Relaxed structures from a DFT study of these cases:
- Mg in place of one Al atom in the top plane of the Al-terminated Al3Ta(110) surface
- Mg in place of one Al atom 1.1 Å below the Al-terminated Al3Ta(110) surface
- Mg in place of one Al atom 4.0 Å below the Al-terminated Al3Ta(110) surface
- Mg in place of one Al atom 5.3 Å below the Al-terminated Al3Ta(110) surface

They can include metastable forms, forms that only their symmetry keeps from distorting, and reference structures, such as a clean host or a free molecule. Many lattices were held, and may come from another functional. Learned potentials proposed many of the starting structures, and made any amorphous part.

A slab (41 Al, 1 Mg and 12 Ta atoms), relaxed in rev-vdW-DF2 with the first 18 atoms held:
54
Lattice="8.5481 0 0 -4.2741 8.1571 0 0 0 24.4" pbc="T T F"
Al 2.137 1.359 5.5
Al 6.411 1.359 5.5
Al -2.137 4.079 5.5
Al 2.137 4.079 5.5
Al -2.137 6.798 5.5
Al 2.137 6.798 5.5
Ta 0 0 6.859
Al 4.274 0 6.859
Al 0 2.719 6.859
Ta 4.274 2.719 6.859
Ta 0 5.438 6.859
Al 4.274 5.438 6.859
Al 2.137 1.359 8.219
Al 6.411 1.359 8.219
Al -2.137 4.079 8.219
Al 2.137 4.079 8.219
Al -2.137 6.798 8.219
Al 2.137 6.798 8.219
Al 0 0 9.584
Ta 4.274 0 9.605
Ta -0.001 2.72 9.606
Al 4.281 2.72 9.589
Al -0.006 5.437 9.589
Ta 4.275 5.437 9.606
Al 2.135 1.361 10.94
Al 6.412 1.36 10.943
Al 2.137 4.078 10.94
Al -2.138 6.797 10.942
Al 2.139 6.796 10.94
Al -2.137 4.078 10.978
Ta 0 0 12.296
Al 4.274 0 12.312
Al -0.005 2.722 12.318
Ta 4.275 2.718 12.306
Ta -0.001 5.439 12.306
Al 4.281 5.435 12.318
Al 2.136 1.361 13.632
Al 6.418 1.365 13.642
Al 2.137 4.079 13.634
Al -2.144 6.792 13.642
Al 2.138 6.796 13.632
Al -2.137 4.078 13.752
Ta 4.274 0 15.016
Ta 0.026 2.698 15.024
Ta 4.248 5.459 15.024
Al 0 0 15.201
Al 4.3 2.72 15.201
Al -0.026 5.437 15.201
Al 6.443 1.32 16.277
Al 2.143 1.355 16.264
Al 2.137 4.078 16.274
Al -2.169 6.837 16.277
Al 2.131 6.802 16.265
Mg -2.137 4.079 16.664

A slab (41 Al, 1 Mg and 12 Ta atoms), relaxed in rev-vdW-DF2 with the first 18 atoms held:
54
Lattice="8.5481 0 0 -4.2741 8.1571 0 0 0 24.4" pbc="T T F"
Al 2.137 1.359 5.5
Al 6.411 1.359 5.5
Al -2.137 4.079 5.5
Al 2.137 4.079 5.5
Al -2.137 6.798 5.5
Al 2.137 6.798 5.5
Ta 0 0 6.859
Al 4.274 0 6.859
Al 0 2.719 6.859
Ta 4.274 2.719 6.859
Ta 0 5.438 6.859
Al 4.274 5.438 6.859
Al 2.137 1.359 8.219
Al 6.411 1.359 8.219
Al -2.137 4.079 8.219
Al 2.137 4.079 8.219
Al -2.137 6.798 8.219
Al 2.137 6.798 8.219
Al 0.002 0.001 9.582
Ta 4.274 0 9.609
Ta 0 2.721 9.608
Al 4.276 2.719 9.592
Al 0.002 5.439 9.592
Ta 4.274 5.436 9.608
Al 2.139 1.361 10.947
Al 6.41 1.361 10.947
Al -2.136 4.079 10.946
Al 2.138 4.079 10.946
Al -2.135 6.797 10.946
Al 2.136 6.797 10.947
Ta 0 0 12.264
Al 4.276 0.001 12.329
Al 0.002 2.716 12.325
Ta 4.274 2.72 12.312
Ta 0 5.438 12.313
Al 4.276 5.442 12.325
Al -2.136 4.079 13.65
Al 2.138 4.079 13.65
Al 2.121 1.362 13.654
Al 6.429 1.363 13.654
Al -2.153 6.796 13.654
Al 2.155 6.795 13.654
Ta 4.274 0 15.046
Ta 0 2.781 15.045
Ta 4.274 5.377 15.045
Al 4.274 2.708 15.234
Al 0 5.45 15.234
Mg 0 0 15.253
Al 2.141 1.385 16.299
Al 6.407 1.385 16.3
Al -2.136 4.079 16.295
Al 2.138 4.079 16.295
Al -2.132 6.773 16.299
Al 2.133 6.773 16.3

A slab (41 Al, 1 Mg and 12 Ta atoms), relaxed in rev-vdW-DF2 with the first 18 atoms held:
54
Lattice="8.5481 0 0 -4.2741 8.1571 0 0 0 24.4" pbc="T T F"
Al 2.137 1.359 5.5
Al 6.411 1.359 5.5
Al -2.137 4.079 5.5
Al 2.137 4.079 5.5
Al -2.137 6.798 5.5
Al 2.137 6.798 5.5
Ta 0 0 6.859
Al 4.274 0 6.859
Al 0 2.719 6.859
Ta 4.274 2.719 6.859
Ta 0 5.438 6.859
Al 4.274 5.438 6.859
Al 2.137 1.359 8.219
Al 6.411 1.359 8.219
Al -2.137 4.079 8.219
Al 2.137 4.079 8.219
Al -2.137 6.798 8.219
Al 2.137 6.798 8.219
Ta 0 2.721 9.61
Al 4.275 2.723 9.602
Al 0 5.438 9.596
Ta 4.274 5.438 9.552
Ta 0 8.155 9.61
Al 4.275 8.153 9.602
Al 2.15 4.075 10.949
Al 6.399 4.074 10.949
Al -2.149 6.802 10.949
Al 2.15 6.802 10.949
Al 2.137 1.359 10.951
Al 6.412 1.36 10.951
Ta 0.001 0.058 12.322
Al 0.002 2.734 12.33
Ta 4.275 2.661 12.322
Ta 0.001 5.438 12.323
Mg 4.275 5.438 12.334
Al 0.002 8.142 12.33
Al 2.138 1.36 13.657
Al 6.412 1.36 13.657
Al 2.153 4.073 13.667
Al 6.397 4.073 13.668
Al -2.151 6.803 13.668
Al 2.153 6.803 13.667
Ta 4.275 0 15.052
Ta 0.001 2.719 15.052
Ta 4.275 5.438 15.139
Al 0.001 -0.001 15.23
Al 4.276 2.72 15.23
Al 0.001 5.438 15.224
Al 2.138 1.36 16.301
Al 6.412 1.36 16.301
Al -2.129 4.073 16.319
Al 2.132 4.072 16.319
Al -2.129 6.804 16.319
Al 2.132 6.804 16.319

A slab (41 Al, 1 Mg and 12 Ta atoms), relaxed in rev-vdW-DF2 with the first 18 atoms held:
54
Lattice="8.5481 0 0 -4.2741 8.1571 0 0 0 24.4" pbc="T T F"
Al 2.137 1.359 5.5
Al 6.411 1.359 5.5
Al -2.137 4.079 5.5
Al 2.137 4.079 5.5
Al -2.137 6.798 5.5
Al 2.137 6.798 5.5
Ta 0 0 6.859
Al 4.274 0 6.859
Al 0 2.719 6.859
Ta 4.274 2.719 6.859
Ta 0 5.438 6.859
Al 4.274 5.438 6.859
Al 2.137 1.359 8.219
Al 6.411 1.359 8.219
Al -2.137 4.079 8.219
Al 2.137 4.079 8.219
Al -2.137 6.798 8.219
Al 2.137 6.798 8.219
Al 0.001 0 9.593
Ta 4.274 0 9.607
Ta -0.029 2.698 9.591
Al 4.266 2.728 9.604
Al 0.009 5.429 9.604
Ta 4.303 5.459 9.591
Al 2.137 1.344 10.945
Al 6.41 1.362 10.949
Al -2.137 4.078 10.95
Al -2.136 6.795 10.949
Al 2.138 6.813 10.944
Mg 2.137 4.079 10.957
Ta 0 0 12.321
Al 4.276 0 12.328
Al 0.008 2.729 12.319
Ta 4.303 2.699 12.343
Al 4.268 5.428 12.319
Ta -0.029 5.458 12.343
Al 2.137 1.368 13.641
Al 2.137 6.789 13.641
Al 6.414 1.357 13.653
Al -2.137 4.079 13.653
Al 2.137 4.079 13.675
Al -2.14 6.8 13.653
Ta 4.274 0 15.046
Ta -0.001 2.717 15.047
Ta 4.275 5.44 15.048
Al 0 0 15.229
Al 4.278 2.719 15.243
Al -0.004 5.438 15.244
Al 2.137 1.359 16.286
Al 6.412 1.359 16.295
Al -2.137 4.079 16.297
Al 2.137 4.078 16.304
Al -2.139 6.798 16.295
Al 2.137 6.798 16.286
